Relaxed structures from a DFT study of these cases:
- the reaction Ga(HCOO)2* + F* + HCOOH(g) → Ga(HCOO)3* + HF(g) at a top Ga atom (originally bonded to 5 F) on GaF3(01-12) at its fivefold site
- the reaction Ga(HCOO)3* → Ga vacancy + Ga(HCOO)3(g) at a top Ga atom (originally bonded to 5 F) on GaF3(01-12) at its fivefold site
- the reaction Ga* + 3 F* → Ga vacancy + GaF3(g) at a top Ga atom (originally bonded to 5 F) on GaF3(01-12) at its fivefold site
- the reaction Ga* + 3 F* + 3 HCOOH(g) → Ga vacancy + Ga(HCOO)3(g) + 3 HF(g) at a top Ga atom (originally bonded to 5 F) on GaF3(01-12) at its fivefold site
- the vacancy left by removing a top Ga atom (originally bonded to 5 F) and 3 F on GaF3(01-12) at its fivefold site
- the etch reaction GaF3(s) + 3 HCOOH(g) → Ga(HCOO)3(g) + 3 HF(g) of bulk GaF3 (R-3c)
- a top Ga atom (originally bonded to 5 F) carrying 2 HCOO (the surface has 2 F fewer) on GaF3(01-12) at its fivefold site
- a top Ga atom (originally bonded to 5 F) carrying 3 HCOO (the surface has 3 F fewer) on GaF3(01-12) at its fivefold site

They can include metastable forms and reference structures, such as a clean host or a free molecule. Learned potentials proposed many of the starting structures, and made any amorphous part.

A slab (C3F141Ga48H3O6), relaxed in r2SCAN+rVV10 with the first 56 atoms held:
201
Lattice="14.2072 0 0 0.9766 14.1736 0 0 0 30" pbc="T T F"
F 6.819 0.623 6
F 13.922 0.623 6
F 3.511 4.167 6.001
F 10.614 4.166 6
F 7.306 7.71 6
F 14.411 7.71 6
F 3.999 11.253 6
F 11.103 11.253 6
F 2.131 0.551 7.268
F 9.235 0.551 7.268
F 4.355 1.89 7.332
F 11.459 1.89 7.331
F 5.927 4.095 7.269
F 13.031 4.095 7.268
F 1.047 5.433 7.332
F 8.151 5.433 7.331
F 2.62 7.638 7.269
F 9.723 7.638 7.268
F 4.843 8.977 7.332
F 11.947 8.977 7.331
F 6.415 11.182 7.269
F 13.519 11.181 7.269
F 1.536 12.52 7.332
F 8.639 12.52 7.331
Ga 0.254 0.226 7.605
Ga 7.357 0.226 7.605
Ga 4.05 3.77 7.606
Ga 11.153 3.77 7.605
Ga 0.742 7.313 7.606
Ga 7.846 7.313 7.605
Ga 4.538 10.857 7.606
Ga 11.642 10.857 7.605
Ga 3.792 0.278 8.02
Ga 10.896 0.278 8.02
Ga 0.484 3.821 8.02
Ga 7.588 3.821 8.02
Ga 4.28 7.365 8.02
Ga 11.384 7.365 8.02
Ga 0.973 10.908 8.02
Ga 8.076 10.908 8.02
F 7.137 2.047 8.249
F 14.241 2.047 8.249
F 2.252 3.317 8.225
F 9.355 3.317 8.225
F 3.829 5.591 8.25
F 10.933 5.591 8.249
F 6.048 6.86 8.226
F 13.151 6.86 8.225
F 7.626 9.134 8.249
F 14.729 9.134 8.25
F 2.74 10.403 8.226
F 9.844 10.403 8.225
F 4.318 12.678 8.249
F 11.421 12.678 8.249
F 6.536 13.947 8.225
F 13.639 13.947 8.225
F 4.575 3.444 9.461
F 11.682 3.426 9.453
F 1.216 7.033 9.527
F 8.359 6.986 9.456
F 5.072 10.538 9.462
F 12.141 10.561 9.498
F 1.76 14.076 9.462
F 8.858 14.079 9.468
F 3.423 0.89 9.707
F 10.525 0.863 9.715
F 7.209 4.418 9.71
F 14.299 4.426 9.701
F 3.89 7.969 9.707
F 11.015 7.981 9.695
F 7.728 11.51 9.716
F 14.82 11.506 9.71
F 1.015 2.246 10.847
F 9.564 4.419 10.849
F 11.906 5.769 10.826
F 6.239 7.969 10.838
F 2.965 11.525 10.843
F 5.779 0.898 10.862
F 12.881 0.884 10.856
F 8.117 2.243 10.878
F 2.455 4.43 10.856
F 4.806 5.792 10.865
F 13.367 7.988 10.942
F 8.603 9.328 10.874
F 10.071 11.532 10.93
F 5.307 12.887 10.862
F 12.412 12.86 10.913
F 1.514 9.307 10.958
Ga 0.476 0.47 11.211
Ga 7.582 0.462 11.221
Ga 4.266 4.019 11.201
Ga 11.369 3.997 11.194
Ga 8.043 7.555 11.204
Ga 4.767 11.107 11.211
Ga 11.872 11.082 11.299
Ga 11.602 7.542 11.445
Ga 0.942 7.558 11.356
Ga 4.037 0.484 11.471
Ga 11.139 0.458 11.482
Ga 0.709 4.015 11.451
Ga 7.822 4.016 11.477
Ga 4.495 7.57 11.471
Ga 1.222 11.102 11.468
Ga 8.325 11.102 11.493
F 2.227 0.074 11.828
F 9.327 0.055 11.842
F 3.737 2.313 11.836
F 10.837 2.291 11.822
F 6.01 3.602 11.831
F 13.112 3.597 11.834
F 7.517 5.841 11.835
F 14.597 5.821 11.846
F 9.792 7.095 11.764
F 4.226 9.402 11.83
F 11.291 9.355 11.823
F 13.641 10.642 11.811
F 6.511 10.691 11.829
F 0.935 12.934 11.832
F 8.013 12.934 11.845
F 2.706 7.118 11.852
F 7.225 1.104 12.992
F 0.117 1.15 12.975
F 11.02 4.621 12.967
F 3.888 4.658 12.968
F 7.632 8.183 12.959
F 4.431 11.768 12.978
F 11.609 11.659 13.09
F 11.702 0.137 13.23
F 4.584 0.16 13.23
F 1.192 3.626 13.221
F 8.38 3.687 13.233
F 12.165 7.092 13.166
F 5.002 7.23 13.234
F 0.615 8.108 13.217
F 8.851 10.743 13.247
F 1.846 10.755 13.196
F 10.001 8.118 14.174
F 12.427 9.42 14.247
F 13.99 11.803 14.246
F 1.405 5.94 14.31
F 2.153 13.175 14.345
F 2.527 1.133 14.442
F 11.979 2.423 14.398
F 6.308 4.62 14.412
F 5.345 9.546 14.434
F 9.613 1.01 14.499
F 4.922 2.469 14.477
F 8.641 5.988 14.52
F 2.909 8.193 14.495
F 6.813 11.641 14.523
F 9.169 13.062 14.462
Ga 4.525 4.268 14.631
Ga 8.235 7.791 14.644
Ga 7.81 0.676 14.673
Ga 0.737 0.782 14.652
Ga 11.531 4.183 14.66
Ga 5.01 11.349 14.665
F 13.355 4.536 14.824
Ga 12.272 11.23 14.828
Ga 11.743 7.77 14.907
Ga 1.532 11.453 14.947
Ga 1.035 4.259 15.041
Ga 1.142 7.735 15.024
Ga 11.435 0.64 15.082
Ga 4.323 0.704 15.084
Ga 8.078 4.212 15.095
Ga 4.709 7.815 15.075
Ga 8.671 11.283 15.11
F 2.874 3.787 15.303
F 11.249 5.887 15.3
F 6.587 7.352 15.327
F 3.343 10.914 15.331
F 10.505 10.859 15.348
F 6.16 0.237 15.373
F 13.335 0.301 15.366
F 7.616 2.361 15.41
F 9.912 3.715 15.388
F 4.308 5.924 15.42
F 4.821 13.035 15.41
F 12.008 13 15.438
F 0.593 2.454 15.496
F 8.174 9.432 15.462
O 0.778 9.661 15.599
O 13.516 7.319 15.69
F 11.136 8.269 16.492
O 13.125 10.59 16.487
O 1.933 7.032 16.644
C 14.19 9.983 16.613
F 1.274 12.076 16.58
F 3.949 1.273 16.689
F 11.166 1.31 16.671
F 7.695 4.736 16.711
F 4.502 8.382 16.709
F 8.318 11.864 16.714
O 1.09 4.936 16.814
C 13.258 7.031 17.021
H 12.465 6.288 17.13
C 1.726 5.952 17.24
H 14.508 9.67 17.605
O 13.854 7.522 17.928
H 2.116 5.877 18.26

A slab (C3F141Ga48H3O6), relaxed in r2SCAN+rVV10 with the first 56 atoms held:
201
Lattice="14.2072 0 0 0.9766 14.1736 0 0 0 30" pbc="T T F"
F 6.819 0.623 6
F 13.922 0.623 6
F 3.511 4.167 6.001
F 10.614 4.166 6
F 7.306 7.71 6
F 14.411 7.71 6
F 3.999 11.253 6
F 11.103 11.253 6
F 2.131 0.551 7.268
F 9.235 0.551 7.268
F 4.355 1.89 7.332
F 11.459 1.89 7.331
F 5.927 4.095 7.269
F 13.031 4.095 7.268
F 1.047 5.433 7.332
F 8.151 5.433 7.331
F 2.62 7.638 7.269
F 9.723 7.638 7.268
F 4.843 8.977 7.332
F 11.947 8.977 7.331
F 6.415 11.182 7.269
F 13.519 11.181 7.269
F 1.536 12.52 7.332
F 8.639 12.52 7.331
Ga 0.254 0.226 7.605
Ga 7.357 0.226 7.605
Ga 4.05 3.77 7.606
Ga 11.153 3.77 7.605
Ga 0.742 7.313 7.606
Ga 7.846 7.313 7.605
Ga 4.538 10.857 7.606
Ga 11.642 10.857 7.605
Ga 3.792 0.278 8.02
Ga 10.896 0.278 8.02
Ga 0.484 3.821 8.02
Ga 7.588 3.821 8.02
Ga 4.28 7.365 8.02
Ga 11.384 7.365 8.02
Ga 0.973 10.908 8.02
Ga 8.076 10.908 8.02
F 7.137 2.047 8.249
F 14.241 2.047 8.249
F 2.252 3.317 8.225
F 9.355 3.317 8.225
F 3.829 5.591 8.25
F 10.933 5.591 8.249
F 6.048 6.86 8.226
F 13.151 6.86 8.225
F 7.626 9.134 8.249
F 14.729 9.134 8.25
F 2.74 10.403 8.226
F 9.844 10.403 8.225
F 4.318 12.678 8.249
F 11.421 12.678 8.249
F 6.536 13.947 8.225
F 13.639 13.947 8.225
F 11.679 3.421 9.444
F 4.57 3.448 9.465
F 1.224 7.03 9.519
F 8.373 6.987 9.459
F 5.073 10.545 9.462
F 12.138 10.555 9.499
F 1.755 14.074 9.462
F 8.851 14.079 9.47
F 3.418 0.886 9.709
F 10.522 0.857 9.718
F 7.196 4.422 9.706
F 14.295 4.448 9.689
F 3.911 7.968 9.709
F 11.03 7.964 9.709
F 7.731 11.509 9.717
F 14.814 11.507 9.708
F 1.005 2.244 10.824
F 2.456 4.439 10.833
F 9.549 4.411 10.82
F 11.909 5.767 10.839
F 6.265 7.978 10.846
F 2.962 11.53 10.844
F 5.767 0.897 10.872
F 12.868 0.877 10.856
F 8.105 2.24 10.875
F 4.818 5.789 10.873
F 1.52 9.311 10.943
F 8.615 9.329 10.875
F 10.072 11.525 10.936
F 5.302 12.896 10.873
F 12.404 12.854 10.927
F 13.378 7.975 10.965
Ga 0.466 0.472 11.21
Ga 7.571 0.462 11.223
Ga 4.258 4.025 11.213
Ga 11.353 3.994 11.177
Ga 8.064 7.555 11.208
Ga 4.765 11.112 11.213
Ga 0.968 7.553 11.34
Ga 11.871 11.072 11.298
Ga 0.707 4.014 11.424
Ga 4.022 0.491 11.481
Ga 11.129 0.454 11.49
Ga 7.808 4.016 11.469
Ga 11.618 7.533 11.471
Ga 4.521 7.571 11.476
Ga 1.22 11.104 11.464
Ga 8.323 11.101 11.496
F 2.212 0.085 11.839
F 9.317 0.055 11.844
F 3.721 2.32 11.835
F 10.831 2.291 11.828
F 6 3.602 11.832
F 13.104 3.579 11.783
F 0.405 5.818 11.849
F 7.53 5.844 11.832
F 2.729 7.107 11.831
F 9.809 7.11 11.809
F 11.303 9.345 11.842
F 4.229 9.403 11.819
F 13.64 10.635 11.809
F 6.511 10.694 11.828
F 0.926 12.937 11.828
F 8.01 12.932 11.848
F 10.937 4.63 12.931
F 7.204 1.096 12.996
F 0.093 1.167 12.97
F 3.87 4.651 12.995
F 7.703 8.188 12.976
F 4.429 11.779 12.975
F 11.6 11.629 13.095
F 11.685 0.14 13.243
F 1.284 3.615 13.16
F 8.332 3.671 13.226
F 12.154 7.071 13.213
F 5.076 7.218 13.216
F 0.668 8.114 13.188
F 1.825 10.769 13.199
F 4.536 0.199 13.259
F 8.841 10.749 13.254
F 13.965 11.815 14.238
F 13.335 4.536 14.276
F 1.608 5.956 14.262
F 3.036 8.293 14.315
F 12.448 9.369 14.289
F 5.401 9.569 14.342
F 10.061 8.052 14.408
F 2.099 13.2 14.358
F 9.583 1.009 14.484
F 2.469 1.162 14.516
F 11.967 2.403 14.452
F 6.248 4.577 14.46
F 8.637 5.961 14.491
F 9.151 13.059 14.491
F 4.78 2.51 14.573
Ga 11.519 4.167 14.588
F 6.807 11.671 14.56
Ga 7.78 0.673 14.68
Ga 0.68 0.813 14.662
Ga 4.432 4.316 14.697
Ga 8.25 7.765 14.668
Ga 5 11.341 14.663
Ga 12.258 11.22 14.828
Ga 0.951 4.33 14.909
Ga 1.334 7.763 14.943
Ga 11.851 7.711 14.994
Ga 1.497 11.465 14.955
Ga 11.387 0.625 15.104
Ga 4.271 0.699 15.129
Ga 8.042 4.201 15.087
Ga 4.754 7.865 15.056
Ga 8.658 11.275 15.122
F 9.896 3.726 15.328
F 6.608 7.334 15.342
F 10.497 10.815 15.341
F 3.32 10.898 15.3
F 6.122 0.253 15.375
F 13.298 0.32 15.405
F 7.593 2.354 15.422
F 0.501 2.542 15.426
F 2.748 3.944 15.447
F 11.397 5.809 15.41
F 4.339 5.998 15.43
F 4.781 13.023 15.412
F 11.967 12.985 15.435
O 13.737 7.06 15.543
F 8.157 9.427 15.454
O 0.718 9.625 15.541
O 14.44 5.147 16.509
C 13.744 6.188 16.524
O 2.24 7.307 16.507
C 14.069 9.813 16.529
O 13.105 10.58 16.468
F 4.64 8.594 16.64
F 1.273 12.048 16.596
F 11.079 1.26 16.698
F 7.723 4.738 16.712
F 11.53 8.163 16.657
F 8.347 11.829 16.743
F 3.914 1.213 16.754
H 13.016 6.334 17.317
H 14.23 9.232 17.44
C 1.897 7.331 17.754
O 0.747 7.408 18.167
H 2.755 7.257 18.437

A slab (C3F141Ga48H3O6), relaxed in r2SCAN+rVV10 with the first 56 atoms held:
201
Lattice="14.2072 0 0 0.9766 14.1736 0 0 0 30" pbc="T T F"
F 6.819 0.623 6
F 13.922 0.623 6
F 3.511 4.167 6.001
F 10.614 4.166 6
F 7.306 7.71 6
F 14.411 7.71 6
F 3.999 11.253 6
F 11.103 11.253 6
F 2.131 0.551 7.268
F 9.235 0.551 7.268
F 4.355 1.89 7.332
F 11.459 1.89 7.331
F 5.927 4.095 7.269
F 13.031 4.095 7.268
F 1.047 5.433 7.332
F 8.151 5.433 7.331
F 2.62 7.638 7.269
F 9.723 7.638 7.268
F 4.843 8.977 7.332
F 11.947 8.977 7.331
F 6.415 11.182 7.269
F 13.519 11.181 7.269
F 1.536 12.52 7.332
F 8.639 12.52 7.331
Ga 0.254 0.226 7.605
Ga 7.357 0.226 7.605
Ga 4.05 3.77 7.606
Ga 11.153 3.77 7.605
Ga 0.742 7.313 7.606
Ga 7.846 7.313 7.605
Ga 4.538 10.857 7.606
Ga 11.642 10.857 7.605
Ga 3.792 0.278 8.02
Ga 10.896 0.278 8.02
Ga 0.484 3.821 8.02
Ga 7.588 3.821 8.02
Ga 4.28 7.365 8.02
Ga 11.384 7.365 8.02
Ga 0.973 10.908 8.02
Ga 8.076 10.908 8.02
F 7.137 2.047 8.249
F 14.241 2.047 8.249
F 2.252 3.317 8.225
F 9.355 3.317 8.225
F 3.829 5.591 8.25
F 10.933 5.591 8.249
F 6.048 6.86 8.226
F 13.151 6.86 8.225
F 7.626 9.134 8.249
F 14.729 9.134 8.25
F 2.74 10.403 8.226
F 9.844 10.403 8.225
F 4.318 12.678 8.249
F 11.421 12.678 8.249
F 6.536 13.947 8.225
F 13.639 13.947 8.225
F 4.58 3.441 9.458
F 11.677 3.432 9.459
F 1.22 7.029 9.522
F 8.356 6.988 9.459
F 5.07 10.535 9.463
F 12.141 10.563 9.495
F 1.762 14.073 9.461
F 8.858 14.079 9.468
F 3.425 0.888 9.708
F 10.527 0.862 9.716
F 7.217 4.417 9.712
F 14.304 4.431 9.7
F 3.89 7.969 9.708
F 11.007 7.981 9.693
F 7.722 11.51 9.716
F 14.817 11.507 9.709
F 1.023 2.242 10.839
F 2.462 4.429 10.849
F 11.905 5.771 10.833
F 6.234 7.969 10.843
F 2.961 11.519 10.846
F 5.78 0.895 10.864
F 12.884 0.882 10.855
F 8.122 2.243 10.88
F 9.57 4.424 10.865
F 4.809 5.794 10.861
F 13.365 7.987 10.928
F 8.597 9.329 10.878
F 10.065 11.535 10.922
F 5.303 12.883 10.865
F 12.414 12.863 10.914
F 1.509 9.306 10.956
Ga 0.478 0.47 11.208
Ga 7.585 0.463 11.223
Ga 4.273 4.018 11.197
Ga 11.376 3.997 11.209
Ga 8.039 7.555 11.207
Ga 4.763 11.103 11.212
Ga 0.939 7.553 11.344
Ga 11.866 11.088 11.294
Ga 0.717 4.011 11.446
Ga 11.597 7.547 11.439
Ga 4.038 0.481 11.472
Ga 11.141 0.461 11.486
Ga 7.829 4.017 11.482
Ga 4.492 7.567 11.474
Ga 1.215 11.101 11.466
Ga 8.321 11.104 11.491
F 2.228 0.071 11.828
F 9.329 0.052 11.843
F 3.742 2.311 11.837
F 10.84 2.289 11.827
F 6.017 3.6 11.83
F 13.125 3.584 11.823
F 7.514 5.841 11.836
F 9.787 7.104 11.772
F 4.225 9.399 11.838
F 11.285 9.364 11.812
F 13.634 10.645 11.812
F 6.507 10.691 11.83
F 0.936 12.934 11.834
F 8.012 12.935 11.846
F 14.605 5.818 11.851
F 2.703 7.12 11.853
F 7.227 1.105 12.994
F 0.119 1.151 12.973
F 11.052 4.599 12.986
F 3.908 4.663 12.958
F 7.614 8.186 12.962
F 4.42 11.754 12.983
F 11.592 11.676 13.081
F 4.583 0.143 13.229
F 11.709 0.158 13.237
F 1.217 3.621 13.206
F 8.384 3.687 13.238
F 12.156 7.123 13.157
F 4.981 7.235 13.249
F 0.61 8.098 13.203
F 8.846 10.747 13.247
F 1.833 10.75 13.198
F 9.978 8.152 14.193
F 12.404 9.443 14.237
F 13.975 11.806 14.244
F 1.462 5.934 14.339
F 2.526 1.111 14.44
F 6.317 4.621 14.424
F 2.141 13.169 14.351
F 9.616 1.019 14.492
F 4.96 2.445 14.453
F 11.997 2.446 14.463
F 8.624 5.999 14.506
F 5.316 9.534 14.5
F 6.797 11.633 14.508
F 9.167 13.066 14.468
Ga 4.542 4.242 14.616
Ga 8.214 7.796 14.648
F 2.882 8.168 14.551
Ga 7.814 0.684 14.676
Ga 0.733 0.781 14.651
Ga 11.572 4.223 14.705
F 13.407 4.559 14.738
Ga 4.994 11.346 14.672
Ga 12.248 11.246 14.817
Ga 11.72 7.79 14.905
Ga 1.513 11.457 14.943
Ga 1.065 4.239 15.032
Ga 1.103 7.709 15.004
Ga 4.329 0.699 15.078
Ga 11.433 0.656 15.093
Ga 8.101 4.217 15.101
Ga 4.693 7.783 15.099
Ga 8.653 11.288 15.107
F 2.895 3.705 15.231
F 11.202 5.935 15.241
F 6.569 7.346 15.342
F 3.321 10.918 15.338
F 6.166 0.234 15.375
F 13.333 0.299 15.373
F 7.629 2.366 15.42
F 9.933 3.736 15.395
F 4.275 5.888 15.423
F 10.487 10.867 15.354
F 4.82 13.03 15.42
F 11.999 13.007 15.433
F 0.59 2.45 15.495
F 8.144 9.438 15.465
O 13.488 7.31 15.633
O 0.752 9.651 15.577
F 11.175 8.291 16.514
O 13.105 10.581 16.481
C 14.157 9.95 16.579
F 1.245 12.05 16.585
F 3.956 1.278 16.679
F 11.14 1.266 16.699
F 7.707 4.751 16.711
F 8.288 11.862 16.711
O 1.302 4.855 16.815
O 1.698 7.091 16.76
F 4.448 8.277 16.754
C 13.264 6.929 16.959
O 12.954 5.826 17.271
C 1.715 5.946 17.289
H 14.466 9.599 17.567
H 13.401 7.748 17.672
H 2.107 5.9 18.31

A slab (C3F141Ga48H3O6), relaxed in r2SCAN+rVV10 with the first 56 atoms held:
201
Lattice="14.2072 0 0 0.9766 14.1736 0 0 0 30" pbc="T T F"
F 6.819 0.623 6
F 13.922 0.623 6
F 3.511 4.167 6.001
F 10.614 4.166 6
F 7.306 7.71 6
F 14.411 7.71 6
F 3.999 11.253 6
F 11.103 11.253 6
F 2.131 0.551 7.268
F 9.235 0.551 7.268
F 4.355 1.89 7.332
F 11.459 1.89 7.331
F 5.927 4.095 7.269
F 13.031 4.095 7.268
F 1.047 5.433 7.332
F 8.151 5.433 7.331
F 2.62 7.638 7.269
F 9.723 7.638 7.268
F 4.843 8.977 7.332
F 11.947 8.977 7.331
F 6.415 11.182 7.269
F 13.519 11.181 7.269
F 1.536 12.52 7.332
F 8.639 12.52 7.331
Ga 0.254 0.226 7.605
Ga 7.357 0.226 7.605
Ga 4.05 3.77 7.606
Ga 11.153 3.77 7.605
Ga 0.742 7.313 7.606
Ga 7.846 7.313 7.605
Ga 4.538 10.857 7.606
Ga 11.642 10.857 7.605
Ga 3.792 0.278 8.02
Ga 10.896 0.278 8.02
Ga 0.484 3.821 8.02
Ga 7.588 3.821 8.02
Ga 4.28 7.365 8.02
Ga 11.384 7.365 8.02
Ga 0.973 10.908 8.02
Ga 8.076 10.908 8.02
F 7.137 2.047 8.249
F 14.241 2.047 8.249
F 2.252 3.317 8.225
F 9.355 3.317 8.225
F 3.829 5.591 8.25
F 10.933 5.591 8.249
F 6.048 6.86 8.226
F 13.151 6.86 8.225
F 7.626 9.134 8.249
F 14.729 9.134 8.25
F 2.74 10.403 8.226
F 9.844 10.403 8.225
F 4.318 12.678 8.249
F 11.421 12.678 8.249
F 6.536 13.947 8.225
F 13.639 13.947 8.225
F 11.69 3.422 9.447
F 4.571 3.439 9.459
F 1.223 7.026 9.523
F 8.339 7.015 9.475
F 5.072 10.533 9.46
F 12.145 10.563 9.493
F 1.76 14.074 9.459
F 8.853 14.075 9.465
F 3.416 0.885 9.708
F 10.519 0.856 9.716
F 7.194 4.418 9.7
F 14.318 4.428 9.71
F 3.887 7.99 9.696
F 11.059 7.96 9.715
F 7.72 11.5 9.718
F 14.805 11.513 9.703
F 12.871 0.874 10.847
F 1.019 2.247 10.849
F 9.561 4.404 10.823
F 4.812 5.791 10.845
F 6.25 7.994 10.835
F 2.96 11.515 10.831
F 5.765 0.899 10.861
F 8.111 2.239 10.857
F 2.462 4.43 10.853
F 11.938 5.763 10.854
F 1.517 9.31 10.936
F 8.606 9.326 10.936
F 10.069 11.533 10.921
F 5.295 12.885 10.87
F 12.401 12.851 10.938
F 13.378 7.963 11.006
Ga 0.469 0.474 11.202
Ga 7.573 0.469 11.215
Ga 4.267 4.017 11.201
Ga 11.37 3.998 11.182
Ga 4.762 11.103 11.204
Ga 0.967 7.55 11.339
Ga 8.041 7.552 11.264
Ga 11.863 11.072 11.294
Ga 4.518 7.571 11.435
Ga 1.212 11.103 11.449
Ga 4.026 0.485 11.475
Ga 11.129 0.458 11.484
Ga 0.72 4.013 11.472
Ga 7.818 4.015 11.457
Ga 11.601 7.523 11.502
Ga 8.319 11.112 11.493
F 9.79 7.036 11.727
F 2.216 0.074 11.829
F 9.316 0.06 11.844
F 3.727 2.312 11.838
F 10.843 2.29 11.822
F 6.004 3.592 11.822
F 13.119 3.587 11.826
F 7.482 5.824 11.81
F 2.74 7.114 11.835
F 4.239 9.396 11.846
F 11.315 9.353 11.821
F 13.636 10.641 11.815
F 6.5 10.699 11.836
F 0.929 12.935 11.821
F 7.998 12.947 11.83
F 0.434 5.821 11.889
F 10.982 4.613 12.942
F 7.208 1.118 12.985
F 0.097 1.164 12.957
F 3.894 4.666 12.969
F 7.613 8.116 13.037
F 4.384 11.751 12.973
F 11.578 11.601 13.113
F 4.553 0.144 13.24
F 11.68 0.127 13.233
F 1.266 3.656 13.235
F 8.35 3.654 13.206
F 5.09 7.219 13.189
F 0.72 8.123 13.19
F 1.819 10.775 13.187
F 8.857 10.837 13.244
F 12.056 7.129 13.265
F 9.96 8.352 13.893
F 13.922 11.819 14.239
F 8.608 5.987 14.342
F 3.058 8.288 14.347
F 2.138 13.195 14.294
F 12.015 2.4 14.417
F 4.884 2.466 14.441
F 1.671 5.958 14.433
F 6.757 11.751 14.433
F 2.508 1.136 14.463
F 9.609 1.051 14.488
F 6.272 4.608 14.458
F 13.385 4.572 14.493
F 12.247 9.355 14.523
F 9.165 13.118 14.49
Ga 0.707 0.799 14.636
Ga 11.58 4.169 14.602
Ga 4.483 4.257 14.644
F 5.36 9.584 14.623
Ga 7.8 0.739 14.672
Ga 4.979 11.41 14.66
Ga 8.326 7.815 14.769
Ga 1.354 7.756 14.936
Ga 12.202 11.244 14.858
Ga 1.483 11.522 14.908
Ga 8.107 4.266 15.045
Ga 11.321 7.748 15.019
Ga 4.802 7.787 14.979
Ga 11.419 0.644 15.084
Ga 4.306 0.726 15.09
Ga 1.013 4.272 15.068
Ga 8.597 11.357 15.093
F 13.314 0.258 15.346
F 9.937 3.724 15.313
F 11.318 5.837 15.327
F 8.018 9.567 15.347
F 3.309 10.941 15.322
F 6.15 0.282 15.369
F 7.618 2.414 15.419
F 2.868 3.808 15.399
F 4.304 5.962 15.381
F 6.59 7.398 15.422
F 10.431 10.897 15.437
F 11.95 13.011 15.448
F 0.537 2.439 15.461
O 13.815 7.271 15.506
O 0.747 9.744 15.527
F 4.781 13.064 15.454
F 9.646 7.641 16.1
C 14.182 10.007 16.55
O 13.134 10.658 16.512
F 1.289 12.121 16.563
F 3.97 1.303 16.701
F 11.152 1.285 16.684
F 7.776 4.834 16.66
F 0.67 4.863 16.69
C 13.313 7.33 16.669
F 8.184 11.924 16.694
O 2.067 7.679 16.757
O 12.127 7.703 16.804
O 4.279 8.19 16.764
C 3.159 7.988 17.302
H 13.904 7.058 17.546
H 14.49 9.594 17.517
H 3.138 8.096 18.392
